Relaxed surfaces of Ga7Te10 (R32)

Miller indices refer to the conventional cell with roughly a = 14.3 Å, c = 17.9 Å. A slab's termination, or an adsorbate's site, needn't be the most stable one. Unless it was free, the lattice is the bulk crystal's, which may come from another functional.

A (11-20) slab (42 Ga and 60 Te atoms), relaxed in r2SCAN+rVV10 with the first 42 atoms held:
102
Lattice="10.2254 0 0 0.2036 14.5313 0 0 0 35.34" pbc="T T F"
Te 5.214 7.266 13.109
Ga 3.603 3.339 13.37
Ga 6.826 11.192 13.37
Te 2.73 0.856 13.821
Te 7.699 13.675 13.821
Te 0.102 7.266 14.324
Te 9.624 3.247 14.969
Te 0.805 11.284 14.969
Ga 0.72 1.003 15.579
Te 3.463 4.825 15.579
Te 6.966 9.707 15.579
Ga 9.709 13.528 15.579
Ga 0.854 5.312 15.834
Ga 9.575 9.219 15.834
Te 5.884 1.75 16.289
Te 4.545 12.781 16.289
Ga 7.75 3.585 16.809
Te 6.952 6.018 16.814
Te 3.477 8.513 16.814
Ga 2.679 10.946 16.809
Ga 3.963 3.081 17.533
Ga 6.466 11.45 17.533
Te 1.872 1.472 17.946
Te 8.557 13.059 17.946
Ga 6.837 0.623 18.516
Te 0.803 5.397 18.48
Te 9.626 9.134 18.48
Ga 3.592 13.908 18.516
Ga 8.67 6.646 18.606
Ga 1.759 7.885 18.606
Te 8.525 2.586 19.163
Te 1.904 11.945 19.163
Te 4.281 4.266 19.804
Te 6.148 10.265 19.804
Te 5.113 0 20.303
Ga 6.724 3.927 20.564
Ga 3.705 10.604 20.564
Te 7.597 6.41 21.016
Te 2.832 8.122 21.016
Te 0 0 21.519
Te 0.703 4.019 22.164
Te 9.726 10.513 22.164
Te 0 0 7.135
Te 0.626 3.997 7.812
Te 9.803 10.535 7.812
Te 6.862 2.537 8.105
Te 3.567 11.994 8.105
Ga 9.287 1.865 8.642
Ga 1.142 12.667 8.642
Ga 9.903 6.112 8.95
Ga 0.526 8.419 8.95
Te 4.414 5.514 9.057
Te 6.015 9.017 9.057
Te 3.38 1.236 9.609
Ga 2.583 3.66 9.623
Ga 7.846 10.871 9.623
Te 7.049 13.296 9.609
Ga 6.293 3.959 10.166
Ga 4.136 10.572 10.166
Te 8.288 5.691 10.909
Te 2.141 8.84 10.909
Te 9.508 1.861 11.281
Ga 3.527 6.602 11.309
Ga 6.902 7.93 11.309
Te 0.921 12.67 11.281
Ga 1.649 0.632 11.403
Ga 8.78 13.899 11.403
Te 1.791 4.69 11.967
Te 8.638 9.841 11.967
Te 6.019 2.985 12.562
Te 4.41 11.546 12.562
Ga 9.608 6.278 22.749
Ga 0.821 8.253 22.749
Te 6.897 2.458 22.783
Te 3.532 12.073 22.783
Ga 9.49 1.948 23.058
Ga 0.939 12.583 23.058
Te 4.488 5.502 23.511
Te 5.941 9.029 23.511
Ga 2.513 3.793 24.041
Ga 7.916 10.738 24.041
Te 3.444 1.355 24.264
Te 6.985 13.176 24.264
Ga 6.488 4.228 24.732
Ga 3.941 10.303 24.732
Te 8.504 5.909 25.139
Te 1.925 8.622 25.139
Te 9.614 1.92 25.678
Te 0.815 12.611 25.678
Ga 3.529 6.564 25.766
Ga 6.9 7.967 25.766
Ga 1.634 0.494 26.004
Ga 8.795 14.037 26.004
Te 1.987 4.566 26.51
Te 8.442 9.965 26.51
Ga 3.848 2.508 26.776
Ga 6.581 12.023 26.776
Te 6.281 3.138 27.033
Te 4.148 11.393 27.033
Te 5.214 7.266 27.537
Te 2.675 0.832 28.312
Te 7.754 13.699 28.312

A (12-35) slab (56 Ga and 80 Te atoms), relaxed in r2SCAN+rVV10 with the first 50 atoms held:
136
Lattice="10.2254 0 0 -0.1018 36.6982 0 0 0 25.7297" pbc="T T F"
Te 7.292 1.324 10.744
Ga 8.263 35.613 10.989
Te 4.138 3.92 11.132
Ga 6.532 28.227 11.213
Te 9.92 31.293 11.229
Te 1.497 6.901 11.382
Te 6.559 17.936 11.437
Te 9.219 20.893 11.424
Ga 0.414 25.273 11.422
Ga 7.445 11.863 11.496
Te 4.807 30.102 11.47
Ga 3.657 12.673 11.848
Ga 9.168 18.283 11.864
Te 2.425 23.579 11.914
Te 8.22 14.368 12.01
Te 6.545 33.981 11.959
Ga 6.059 5.402 12.19
Te 9.319 10.127 12.192
Te 0.396 35.736 12.238
Ga 3.298 8.541 12.419
Te 3.069 19.383 12.363
Ga 3.083 28.473 12.435
Ga 1.352 21.264 12.624
Ga 2.272 4.792 12.827
Ga 0.447 33.16 12.845
Te 0.398 2.922 12.86
Te 5.741 7.862 12.902
Te 3.975 0.56 13.085
Ga 6.419 1.372 13.267
Te 1.567 13.397 13.343
Te 5.578 11.717 13.398
Ga 9.2 25.67 13.388
Te 8.048 28.083 13.379
Te 3.055 33.006 13.374
Te 7.19 23.918 13.593
Ga 8.263 21.509 13.837
Te 4.036 26.514 13.981
Ga 6.532 14.123 14.062
Te 9.92 17.189 14.078
Te 1.395 29.496 14.231
Te 6.559 3.832 14.286
Te 9.219 6.789 14.273
Ga 0.414 11.169 14.271
Te 4.807 15.998 14.319
Ga 7.343 34.457 14.345
Ga 9.168 4.179 14.713
Ga 3.555 35.267 14.696
Te 2.425 9.475 14.763
Te 6.545 19.877 14.808
Te 8.22 0.264 14.859
Te 7.977 3.268 7.044
Te 3.927 28.626 7.261
Te 0.353 31.127 7.267
Te 7.979 19.682 7.543
Te 1.401 5.083 7.594
Te 3.018 24.506 7.587
Te 7.236 15.49 7.907
Te 5.11 6.867 8.178
Te 4.088 17.944 8.252
Te 6.287 32.215 8.341
Ga 6.925 5.075 8.433
Te 9.172 9.385 8.44
Te 1.961 1.2 8.511
Ga 0.059 3.062 8.497
Ga 8.839 17.56 8.468
Te 1.371 21.052 8.562
Te 9.022 34.942 8.552
Ga 8.581 13.439 8.654
Ga 5.657 29.767 8.651
Ga 3.507 26.617 8.842
Ga 8.802 32.303 8.761
Te 7.142 11.213 8.876
Te 0.774 13.187 9.121
Te 8.059 28.543 9.09
Ga 5.914 19.482 9.19
Te 9.438 24.194 9.331
Ga 1.468 31.983 9.346
Ga 3.105 5.692 9.395
Ga 3.202 22.632 9.418
Ga 7.668 25.937 9.37
Te 3.1 33.89 9.549
Ga 1.176 35.67 9.524
Ga 2.387 19.067 9.871
Te 5.658 21.952 9.936
Ga 0.552 10.755 10.044
Te 4.017 14.55 10.137
Te 0.509 17.03 10.08
Te 3.144 10.374 10.475
Ga 6.35 15.541 10.501
Te 1.553 27.542 10.517
Ga 9.244 3.172 10.642
Te 5.403 25.878 10.644
Te 8.182 5.586 10.683
Ga 5.949 27.99 15.044
Te 9.152 32.591 15.029
Te 0.379 21.637 15.08
Ga 3.266 31.103 15.2
Te 2.963 5.163 15.272
Ga 2.974 14.343 15.393
Ga 1.358 7.152 15.499
Ga 2.18 27.322 15.656
Te 5.699 30.501 15.659
Ga 0.141 19.069 15.846
Te 0.277 25.497 15.837
Ga 8.767 11.363 15.884
Te 8.174 13.963 16.158
Ga 6.428 23.849 16.169
Te 5.49 34.316 16.324
Te 1.559 36.098 16.292
Te 2.91 19.135 16.426
Te 3.955 23.19 16.354
Ga 0.837 33.682 16.352
Ga 6.209 0.204 16.484
Te 4.222 12.441 16.702
Ga 8.528 7.571 16.752
Te 7.075 9.727 16.821
Ga 8.843 27.128 16.899
Ga 5.721 14.465 17.105
Te 1.358 15.437 17.11
Ga 4.86 20.851 17.171
Te 6.414 26.428 17.15
Te 9.351 3.68 17.279
Ga 7.308 20.419 17.316
Ga 3.349 16.937 17.568
Te 8.996 29.542 17.69
Ga 1.276 29.706 17.723
Te 2.41 32.072 17.651
Te 4.814 1.721 17.775
Te 8.158 22.872 17.759
Te 7.357 5.463 17.909
Te 0.651 7.873 17.912
Te 9.151 18.813 18.117
Te 2.969 27.892 18.064
Ga 3.636 35.876 18.488
Te 5.595 16.458 18.667
Ga 10.039 5.57 19.456

A (11-23) slab (42 Ga and 60 Te atoms), relaxed in r2SCAN+rVV10 with the first 37 atoms held:
102
Lattice="10.2254 0 0 -0.1018 22.7732 0 0 0 27.882" pbc="T T F"
Ga 0.618 22.453 11.571
Te 4.179 11.779 11.721
Ga 6.622 12.608 11.8
Ga 0.752 7.684 11.996
Te 9.423 18.108 12.12
Ga 3.388 2.982 12.175
Te 2.628 20.834 12.271
Te 3.361 7.597 12.539
Te 6.763 15.176 12.503
Ga 9.372 15.574 12.883
Te 8.353 2.713 13.161
Te 3.273 16.727 13.24
Ga 7.648 9.158 13.322
Ga 1.556 18.627 13.264
Ga 9.506 0.32 13.472
Te 8.423 11.708 13.518
Ga 3.861 10.005 13.569
Te 1.7 4.221 13.829
Te 7.393 21.38 13.893
Te 4.342 1.231 13.954
Te 9.522 7.523 14.229
Ga 8.466 19.022 14.437
Ga 3.501 5.977 14.652
Ga 6.263 2.835 14.818
Te 1.77 10.911 14.962
Te 5.945 5.365 15.217
Te 5.782 9.251 15.226
Te 10.124 14.766 15.217
Ga 2.475 2.31 15.527
Ga 6.735 11.721 15.584
Te 5.011 13.614 15.605
Te 6.749 17.523 15.605
Te 0.599 19.3 15.662
Te 0.601 0.458 15.793
Ga 0.618 8.816 16.161
Te 4.077 20.915 16.311
Ga 6.52 21.745 16.39
Te 4.398 2.321 6.989
Te 6.737 5.97 7.362
Te 8.912 9.159 7.44
Te 1.169 12.43 7.577
Ga 4.204 17.331 7.669
Ga 0.876 22.762 7.659
Te 3.228 21.153 7.917
Te 8.444 16.01 8.342
Ga 5.891 3.796 8.388
Te 2.402 7.74 8.398
Ga 0.999 10.02 8.514
Te 8.385 2.577 8.843
Ga 3.967 0.678 8.903
Ga 8.421 7.079 8.946
Ga 9.645 13.802 9.076
Te 1.593 17.801 9.245
Te 7.364 12.39 9.301
Te 4.319 14.814 9.258
Ga 7.977 0.087 9.379
Te 9.647 21.067 9.538
Te 0.619 6.166 9.78
Ga 8.342 10.1 9.849
Ga 6.433 16.171 10.035
Te 5.921 18.802 9.974
Ga 3.385 19.491 10.039
Te 1.919 1.77 10.308
Te 5.782 0.025 10.759
Te 6.85 8.248 10.941
Ga 2.552 15.945 10.855
Te 5.227 4.451 10.963
Ga 6.893 2.433 11.082
Te 0.47 10.195 11.124
Te 0.693 14.061 11.367
Te 9.43 4.564 16.578
Ga 0.637 16.815 16.553
Te 2.657 7.215 16.82
Ga 3.158 12.141 16.796
Te 3.29 16.818 16.978
Te 6.664 1.55 17.069
Ga 9.267 2.037 17.365
Te 8.267 11.875 17.718
Te 3.159 3.068 17.868
Ga 1.488 5.039 17.863
Ga 7.612 18.331 17.916
Ga 9.276 9.216 18.099
Te 8.374 20.88 18.098
Ga 3.745 19.195 18.218
Te 1.496 13.517 18.277
Ga 5.809 12.801 18.355
Te 7.216 7.722 18.518
Te 4.365 10.576 18.567
Te 9.408 16.547 18.794
Ga 8.493 5.543 19.008
Ga 3.108 15.413 19.267
Ga 2.039 11.304 19.846
Ga 1.561 17.275 19.801
Te 5.766 18.482 19.815
Ga 6.303 21.064 19.791
Te 9.6 2.017 19.932
Te 1.869 19.792 19.903
Te 0.829 8.959 20.146
Te 5.458 14.667 20.056
Te 7.35 3.538 20.18
Te 0.624 5.887 20.174
Te 5.269 0.213 20.607

A (21-34) slab (56 Ga and 80 Te atoms), relaxed in r2SCAN+rVV10 with the first 55 atoms held:
136
Lattice="10.2254 0 0 -0.2036 32.2381 0 0 0 27.2756" pbc="T T F"
Te 8.048 19.024 11.431
Te 0.497 3.559 11.545
Te 9.219 11.572 11.452
Te 6.647 1.793 11.741
Te 9.217 23.936 11.804
Te 9.818 31.246 11.75
Ga 6.419 6.083 11.918
Te 1.395 20.611 11.878
Te 3.975 5.251 11.958
Te 1.465 27.394 12.047
Ga 9.2 16.699 12.08
Te 6.559 8.725 12.249
Te 4.705 30.161 12.298
Te 4.036 17.67 12.427
Ga 3.196 22.467 12.443
Ga 1.352 12.248 12.51
Te 5.476 25.789 12.545
Ga 6.43 28.285 12.548
Ga 9.168 9.172 12.569
Te 7.19 15.064 12.741
Ga 0.548 1.237 12.814
Te 3.069 10.365 12.758
Ga 5.957 19.38 13.054
Te 5.639 21.941 13.089
Te 3.157 1.228 13.364
Ga 0.313 25.492 13.532
Ga 8.263 12.806 13.616
Te 8.22 5.436 13.747
Ga 2.981 28.846 13.66
Ga 2.17 18.961 13.831
Ga 7.445 2.885 13.916
Ga 3.657 3.758 14.04
Te 0.296 17.166 14.358
Te 2.323 23.989 14.456
Te 9.117 21.269 14.695
Te 7.946 28.721 14.674
Te 0.396 13.256 14.788
Te 9.319 1.395 15.047
Te 9.92 8.705 14.993
Te 6.545 11.49 14.984
Te 1.293 30.308 15.121
Te 3.874 14.948 15.201
Ga 6.317 15.78 15.161
Te 1.567 4.853 15.29
Ga 9.098 26.396 15.323
Te 4.807 7.62 15.541
Te 6.457 18.422 15.491
Te 3.934 27.367 15.67
Ga 3.094 32.164 15.686
Te 5.578 3.248 15.788
Ga 6.532 5.744 15.79
Ga 9.066 18.869 15.811
Ga 1.25 21.945 15.753
Te 2.968 20.062 16
Ga 0.447 10.934 16.056
Ga 4.184 17.708 7.198
Te 8.051 18.276 7.156
Te 1.049 5.348 7.787
Ga 8.752 23.943 7.813
Te 0.271 30.116 7.973
Te 8.358 8.939 8.088
Te 0.133 25.926 8.131
Te 9.085 1.86 8.176
Ga 7.83 15.949 8.153
Te 9.963 21.764 8.305
Te 6.34 24.367 8.461
Te 9.512 14.123 8.561
Te 3.807 27.658 8.681
Te 6.17 31.358 8.696
Te 1.525 17.627 8.816
Te 1.511 10.897 8.891
Ga 1.131 3.062 8.989
Te 4.737 20.326 8.98
Ga 9.465 6.816 9.086
Ga 8.689 31.63 9.088
Te 3.112 1.348 9.275
Te 4.21 7.717 9.253
Te 5.518 16.037 9.331
Ga 6.555 18.488 9.265
Te 7.288 5.334 9.539
Ga 5.758 29.016 9.515
Ga 6.246 9.329 9.608
Te 5.935 11.952 9.632
Ga 0.605 23.84 9.638
Ga 1.308 31.652 9.684
Te 3.149 23.733 10.132
Ga 3.461 11.942 10.203
Ga 0.469 15.693 10.305
Ga 8.344 3.128 10.382
Ga 2.997 19.013 10.352
Ga 2.34 9.028 10.494
Te 8.034 27.991 10.451
Ga 7.337 25.422 10.592
Ga 3.526 26.245 10.807
Te 0.46 7.367 11.378
Te 2.536 14.286 11.36
Te 7.208 24.608 15.895
Ga 5.831 29.084 16.295
Te 5.503 31.624 16.448
Te 3.106 11.282 16.586
Ga 0.44 2.956 16.678
Te 8.284 15.06 16.875
Ga 8.367 22.374 16.999
Ga 2.018 28.615 17.035
Ga 3.001 6.206 17.061
Ga 7.479 12.489 17.122
Ga 3.629 13.813 17.491
Te 0.16 26.804 17.615
Te 2.384 1.46 17.74
Ga 3.954 9.053 17.798
Te 8.195 6.148 17.92
Ga 8.974 29.097 18.106
Ga 8.889 3.607 18.195
Te 0.525 22.658 18.188
Ga 6.652 25.582 18.194
Te 9.397 18.537 18.301
Ga 1.235 19.984 18.298
Te 1.657 7.975 18.442
Te 9.371 11.193 18.368
Te 6.325 21.589 18.369
Ga 0.857 31.658 18.637
Ga 6.548 15.322 18.728
Te 6.444 28.085 18.741
Te 8.539 31.783 18.814
Te 4.189 4.758 18.935
Te 1.868 15.09 18.986
Ga 5.875 6.635 19.051
Te 5.627 12.961 19.091
Ga 1.834 10.972 19.309
Te 2.425 29.755 19.319
Te 5.785 9.11 19.616
Ga 3.272 17.114 19.566
Te 5.796 17.504 19.644
Te 7.86 2.145 19.92
Te 6.42 23.819 19.98
Te 2.665 19.498 20.355

A (21-34) slab (56 Ga and 80 Te atoms), relaxed in r2SCAN+rVV10 with the first 49 atoms held:
136
Lattice="10.2254 0 0 -0.2036 32.2381 0 0 0 26.9566" pbc="T T F"
Te 0.296 30.01 11.367
Te 2.526 4.595 11.465
Te 9.321 1.875 11.704
Te 8.15 9.327 11.683
Te 0.396 26.101 11.797
Te 9.92 21.549 12.002
Te 6.545 24.334 11.993
Te 1.497 10.914 12.13
Te 9.319 14.239 12.056
Te 3.874 27.792 12.21
Ga 6.317 28.624 12.17
Ga 9.302 7.002 12.332
Te 1.567 17.697 12.299
Te 6.457 31.266 12.501
Te 4.807 20.464 12.55
Te 4.138 7.973 12.679
Ga 3.298 12.77 12.695
Ga 1.454 2.551 12.762
Te 5.578 16.092 12.797
Ga 6.532 18.588 12.8
Ga 9.066 31.713 12.821
Te 3.171 0.668 13.009
Te 7.292 5.367 12.993
Ga 0.447 23.778 13.065
Ga 6.059 9.683 13.306
Te 5.741 12.244 13.341
Te 3.055 23.769 13.616
Ga 0.414 15.795 13.784
Ga 8.364 3.109 13.868
Ga 3.083 19.149 13.912
Te 8.118 27.977 13.999
Ga 2.272 9.264 14.083
Ga 7.343 25.426 14.168
Ga 3.555 26.299 14.292
Te 0.398 7.469 14.61
Te 2.425 14.292 14.708
Te 9.219 11.572 14.947
Te 8.048 19.024 14.926
Te 0.497 3.559 15.04
Te 6.647 1.793 15.236
Te 9.818 31.246 15.245
Te 9.217 23.936 15.299
Ga 6.419 6.083 15.413
Te 1.395 20.611 15.372
Te 3.975 5.251 15.453
Te 1.465 27.394 15.541
Ga 9.2 16.699 15.575
Te 6.559 8.725 15.743
Te 4.705 30.161 15.793
Te 3.144 4.33 7.019
Te 8.219 8.667 7.432
Ga 4.185 0.583 7.47
Te 2.464 26.873 7.996
Ga 8.845 14.304 8.051
Te 0.354 20.325 8.182
Ga 0.548 28.442 8.245
Te 7.864 31.787 8.204
Ga 7.946 6.33 8.277
Ga 3.554 6.335 8.407
Te 0.245 16.262 8.379
Te 10.058 12.121 8.519
Te 9.186 24.36 8.47
Te 6.434 14.718 8.694
Te 9.494 4.439 8.77
Te 1.502 1.193 8.867
Te 3.9 18.019 8.95
Te 6.363 21.652 8.884
Te 1.675 7.985 9.046
Te 4.846 10.775 9.256
Ga 8.954 29.781 9.269
Ga 3.246 3.045 9.363
Ga 8.862 21.869 9.374
Te 3.978 30.45 9.376
Ga 6.643 8.976 9.489
Ga 1.311 25.064 9.493
Te 5.757 2.354 9.605
Te 7.146 27.874 9.741
Te 5.747 6.432 9.782
Ga 5.84 19.363 9.836
Te 3.226 23.346 9.785
Ga 0.698 14.179 9.9
Ga 5.974 32.034 9.997
Ga 1.519 21.508 10.057
Te 3.241 14.051 10.37
Ga 0.447 5.998 10.529
Ga 8.266 25.646 10.617
Ga 3.189 9.445 10.672
Te 8.127 18.299 10.701
Ga 2.225 31.851 10.744
Ga 7.432 15.721 10.856
Ga 3.625 16.558 11.062
Te 4.031 17.652 15.918
Ga 3.172 22.514 15.949
Ga 9.128 9.162 16.02
Ga 1.336 12.272 16.025
Ga 6.452 28.28 16.019
Te 7.317 14.914 16.11
Te 5.504 25.779 16.061
Te 3.04 10.351 16.301
Ga 0.44 1.237 16.385
Ga 5.919 19.376 16.564
Te 5.602 21.933 16.615
Te 3.121 1.371 16.667
Ga 0.314 25.533 16.961
Te 8.13 5.481 17.346
Ga 8.579 12.804 17.267
Ga 2.123 18.912 17.294
Ga 2.913 28.812 17.284
Ga 7.564 2.771 17.455
Ga 3.579 3.806 17.579
Te 0.256 17.129 17.875
Te 2.24 24.001 18.014
Te 8.069 28.731 18.124
Te 0.698 13.292 18.332
Ga 6.338 15.726 18.358
Ga 8.953 19.273 18.409
Ga 8.731 26.178 18.458
Ga 3.34 31.832 18.504
Te 9.241 9.341 18.598
Te 1.279 30.371 18.582
Te 9.612 1.801 18.67
Ga 5.952 5.605 18.767
Ga 0.96 21.893 18.847
Te 7.122 11.446 18.877
Ga 1.628 10.543 19.049
Te 6.47 18.283 18.966
Te 8.642 21.919 18.966
Te 4.07 27.317 19.119
Ga 5.657 29.278 19.063
Te 4.013 7.189 19.162
Te 5.588 3.104 19.261
Te 2.13 5.158 19.277
Te 2.63 20.086 19.531
Te 5.339 13.924 19.661
Te 5.501 31.692 19.859
Te 7.6 24.653 20.013

A (01-12) slab (28 Ga and 40 Te atoms), relaxed in r2SCAN+rVV10 with the first 27 atoms held:
68
Lattice="10.2254 0 0 0 14.3887 0 0 0 28.7951" pbc="T T F"
Ga 9.27 7.45 11.823
Te 9.321 10.095 11.908
Te 5.68 0.71 12.026
Te 1.668 2.367 12.305
Te 3.171 8.429 12.529
Ga 0.516 0 12.774
Te 2.526 12.631 12.92
Ga 6.634 2.937 13.153
Ga 1.454 10.222 13.157
Te 4.909 4.724 13.776
Te 10.022 5.94 13.776
Ga 3.185 2.937 14.399
Ga 8.364 10.222 14.396
Te 7.292 12.631 14.632
Ga 9.302 0 14.779
Te 6.647 8.429 15.024
Te 8.15 2.367 15.248
Te 4.138 0.71 15.527
Te 0.497 10.095 15.645
Ga 0.548 7.45 15.73
Te 3.157 7.194 16.217
Te 1.497 3.584 16.362
Te 3.975 11.419 16.776
Ga 6.059 1.954 16.857
Te 0.398 13.779 17.023
Ga 6.419 12.179 17.115
Ga 2.272 1.23 17.362
Te 7.291 5.486 7.382
Te 6.801 1.225 7.735
Te 8.147 9.67 7.732
Te 0.704 2.967 7.81
Ga 8.407 3.178 7.762
Te 4.192 7.832 8.202
Ga 8.868 7.371 8.355
Te 3.291 14.376 8.961
Ga 0.869 0.778 9.052
Te 1.463 10.793 9.131
Ga 6.052 9.246 9.263
Te 3.953 4.3 9.548
Te 0.589 6.568 9.815
Ga 6.346 5.103 9.932
Ga 2.48 8.572 10.011
Ga 7.505 1.243 10.212
Ga 3.283 12.055 10.396
Te 9.421 13.805 10.437
Te 5.807 11.509 10.502
Ga 3.796 1.999 10.688
Te 8.263 3.643 11.129
Te 6.689 7.357 11.226
Ga 7.463 8.611 17.446
Ga 3.381 4.952 17.63
Te 9.218 6.519 17.73
Te 5.804 4.251 18.015
Ga 3.649 9.162 17.989
Te 6.527 0.021 18.579
Te 8.348 10.896 18.564
Ga 9.146 0.198 19.219
Ga 0.92 7.274 19.242
Te 5.619 7.986 19.368
Te 9.074 2.827 19.549
Te 1.615 9.679 19.648
Te 3.077 1.26 19.809
Ga 1.286 3.036 19.918
Ga 6.311 10.453 20.118
Te 2.469 5.398 20.182
Te 9.615 12.932 21.001
Te 4.75 11.683 21.519
Ga 3.69 9.044 21.751

A (10-14) slab (42 Ga and 60 Te atoms), relaxed in r2SCAN+rVV10 with the first 42 atoms held:
102
Lattice="14.3887 0 0 0 17.652 0 0 0 27.4449" pbc="T T F"
Te 3.611 14.676 11.339
Te 1.255 0.118 11.407
Ga 5.964 4.475 11.405
Te 9.664 8.944 11.407
Ga 5.964 13.413 11.409
Te 3.611 3.212 11.476
Te 11.488 2.054 11.891
Ga 14.133 2.153 11.897
Te 5.959 6.93 12.13
Ga 2.209 12.549 12.06
Ga 12.435 12.133 12.21
Ga 7.194 0.535 12.569
Te 7.804 3.132 12.756
Te 0 13.852 12.788
Te 1.758 6.887 12.883
Te 13.679 9.947 13.036
Te 10.164 12.928 13.145
Ga 11.361 17.339 13.123
Te 12.021 5.893 13.239
Ga 11.452 8.478 13.181
Te 4.827 0.267 13.784
Ga 4.257 15.333 13.843
Ga 4.167 6.473 13.9
Te 2.97 10.883 13.879
Te 6.484 13.864 13.988
Te 8.952 16.925 14.141
Te 7.194 9.959 14.235
Te 0.61 3.027 14.268
Ga 0 5.624 14.454
Ga 5.24 11.678 14.814
Te 13.154 16.881 14.894
Ga 9.404 11.262 14.963
Ga 6.939 4.006 15.126
Te 4.294 4.105 15.132
Te 10.805 2.947 15.548
Ga 13.159 1.685 15.618
Te 8.449 6.041 15.616
Ga 13.159 10.398 15.614
Te 2.47 14.867 15.616
Te 10.805 9.135 15.685
Te 4.294 7.977 16.1
Ga 6.939 8.076 16.106
Te 10.588 8.82 7.275
Ga 12.247 15.803 7.904
Te 13.086 0.755 7.996
Te 7.023 8.189 8.301
Te 0.59 14.924 8.538
Te 8.84 0.819 8.616
Te 6.51 4.224 8.82
Te 2.828 6.795 8.791
Ga 4.158 12.475 8.948
Ga 9.356 7.325 9.018
Te 4.922 17.52 8.953
Ga 4.844 2.311 9.334
Ga 0.045 12.538 9.254
Ga 5.283 6.679 9.366
Te 10.222 4.98 9.556
Ga 11.559 9.428 9.552
Te 11.913 12.09 9.596
Ga 11.154 0.627 9.653
Te 13.699 8.022 9.891
Te 14.32 4.012 9.997
Te 1.866 10.922 9.976
Te 7.679 14.692 9.965
Ga 7.255 17.25 10.284
Ga 12.443 5.858 10.582
Ga 2.083 5.311 10.743
Te 5.697 10.959 10.714
Te 11.424 15.797 10.943
Ga 14.083 15.778 10.902
Ga 9.235 0.945 16.137
Ga 5.301 0.337 16.409
Te 12.814 12.853 16.529
Ga 14.266 6.242 16.837
Te 0.563 8.918 16.9
Te 7.123 2.177 17.036
Te 8.877 12.819 17.099
Te 6.534 15.833 17.156
Ga 3.971 5.501 17.382
Te 4.638 11.682 17.432
Te 3.131 1.265 17.479
Ga 4.44 14.346 17.479
Ga 12.632 17.326 17.705
Ga 7.11 11.126 17.849
Ga 2.43 16.525 17.89
Te 13.838 2.037 18.108
Ga 11.621 3.538 18.051
Te 12.005 6.058 18.187
Te 10.077 17.481 18.441
Te 1.674 5.353 18.496
Ga 11.051 12.126 18.47
Te 7.694 8.785 18.577
Ga 13.914 10.143 18.963
Ga 13.769 13.51 19.025
Te 0.083 16.042 18.995
Te 5.868 5.324 19.074
Ga 4.914 7.909 19.223
Te 11.424 9.711 19.336
Te 10.108 2.234 19.756
Te 1.178 11.874 19.826
Te 3.48 15.029 19.755
Te 11.5 13.94 20.213
